Relaxed structures from a DFT study of the aqueous cleavage of the Ge-O bond of Ge(OH)2F-OGe(OH)3 (a cluster model of GeO2) by water; 3 further explicit waters

They can include metastable forms and fragments. Learned potentials proposed many of the starting structures.

The reactants' complex (1 F, 2 Ge, 13 H and 10 O atoms, singlet), relaxed in B3LYP-D4 in a continuum of water:
26
pbc="F F F"
O -3.648 -0.276 -1.074
Ge -1.889 -0.39 -0.991
O -1.248 -1.124 -2.464
O -1.362 1.28 -0.729
O -1.461 -1.401 0.419
Ge -0.011 -1.555 1.402
O 0.351 -0.112 2.343
O 1.394 -2.187 0.566
F -0.408 -2.812 2.567
O 2.415 1.408 1.311
O -1.432 1.813 1.991
O 1.434 -1.129 -1.913
O 1.297 1.454 -1.136
H -4.082 -1.142 -1.142
H -0.263 -1.222 -2.394
H -0.386 1.395 -0.903
H -0.374 0.584 2.278
H 1.461 -1.834 -0.365
H 3.24 0.899 1.325
H 1.749 0.828 1.749
H -2.319 1.625 2.333
H -1.508 1.717 1.012
H 2.143 -1.356 -2.533
H 1.51 -0.155 -1.736
H 1.764 1.496 -0.257
H 1.634 2.196 -1.661

The products' complex (1 F, 2 Ge, 13 H and 10 O atoms, singlet), relaxed in B3LYP-D4 in a continuum of water:
26
pbc="F F F"
O 1.43 1.211 -1.618
Ge 1.827 1.25 0.099
O 2.612 -0.235 0.703
O 3.026 2.531 0.367
O 0.405 1.404 1.146
Ge -1.72 -1.422 1.294
O -1.087 -1.974 -0.258
O -0.485 -0.833 2.402
F -2.405 -2.81 2.13
O -1.918 1.769 -0.19
O 1.466 -2.633 -0.057
O -0.977 0.065 -2.077
O -3.107 -0.367 1.049
H 0.567 0.758 -1.814
H 3.559 -0.269 0.484
H 2.806 3.353 -0.101
H -0.123 -2.26 -0.194
H -0.073 -0.011 2.023
H -2.293 2.629 -0.435
H -1.692 1.305 -1.032
H 1.854 -2.881 -0.911
H 1.912 -1.791 0.195
H -1.274 -0.174 -2.967
H -1.064 -0.747 -1.518
H -0.426 1.649 0.654
H -2.818 0.482 0.626

An intermediate (1 F, 2 Ge, 13 H and 10 O atoms, singlet), relaxed in B3LYP-D4 in a continuum of water:
26
pbc="F F F"
O -3.122 1.794 0.258
Ge -1.794 0.628 0.427
O -0.837 1.173 1.821
O -2.497 -0.952 0.781
O -0.867 0.65 -1.075
Ge 0.596 -0.114 -1.749
O 1.767 1.003 -2.512
O 0.898 -1.867 -1.461
F -0.232 -0.472 -3.355
O 1.294 2.664 0.841
O 0.97 -1.013 2.121
O 1.683 0.18 -0.098
O -0.521 -2.816 0.682
H -3.729 1.567 -0.466
H -0.122 1.794 1.546
H -1.823 -1.681 0.749
H 1.545 1.117 -3.45
H 0.596 -2.371 -2.234
H 1.955 3.071 1.424
H 1.082 3.339 0.176
H 0.44 -1.776 1.797
H 0.305 -0.317 2.305
H 1.435 -0.359 0.726
H 1.646 1.13 0.199
H -0.658 -3.775 0.681
H -0.009 -2.598 -0.135

An intermediate (1 F, 2 Ge, 13 H and 10 O atoms, singlet), relaxed in B3LYP-D4 in a continuum of water:
26
pbc="F F F"
O 3.067 -1.632 0.476
Ge 1.321 -1.46 0.198
O 0.821 -2.747 -0.936
O 0.492 -1.606 1.757
O 0.878 -0.016 -0.702
Ge 0.946 1.677 -0.091
O -0.535 2.049 -1.189
O 1.961 2.908 -0.912
F 2.416 1.183 1.01
O -1.74 0.025 1.645
O 0.016 2.093 1.413
O -1.512 -1.845 -2.168
O -2.276 0.274 -0.899
H 3.403 -0.791 0.836
H 0.798 -3.631 -0.535
H -0.364 -1.113 1.764
H -0.876 2.949 -1.073
H 2.844 2.928 -0.509
H -2.424 0.078 2.33
H -2.188 0.092 0.092
H 0.607 2.046 2.182
H -1.203 0.858 1.707
H -0.719 -2.257 -1.751
H -2.192 -2.536 -2.175
H -1.571 1.042 -1.079
H -1.971 -0.57 -1.392

An intermediate (1 F, 2 Ge, 13 H and 10 O atoms, singlet), relaxed in B3LYP-D4 in a continuum of water:
26
pbc="F F F"
O 2.873 -0.556 1.447
Ge 1.772 0.03 0.197
O 2.121 1.708 -0.187
O 1.773 -0.945 -1.289
O 0.138 -0.097 0.959
Ge -1.094 -1.712 0.97
O -2.062 -0.838 -0.266
O -1.416 -1.419 2.7
F -2.178 -3.183 0.963
O -1.094 2.134 1.016
O -0.101 2.611 -1.469
O -0.668 0.165 -2.453
O 0.364 -2.616 0.445
H 3.782 -0.675 1.124
H 1.387 2.126 -0.711
H 1.385 -1.815 -1.055
H -2.843 -1.362 -0.511
H -0.872 -0.688 3.035
H -0.826 2.487 0.131
H -0.708 2.742 1.665
H -0.173 3.334 -2.11
H -0.358 1.773 -1.943
H -1.214 -0.194 -1.715
H 0.203 -0.253 -2.309
H -0.361 0.808 1.025
H 0.171 -3.562 0.342
